Relaxed crystal structures

Al2SnSe (I-42d), relaxed in r2SCAN:
{"group": "I-42d", "cell": {"a": 5.97, "c": 12.053}, "sites": [["Al", "8d", 0.2591, 0.25, 0.125], ["Sn", "4a", 0, 0, 0], ["Se", "4b", 0, 0, 0.5]]}
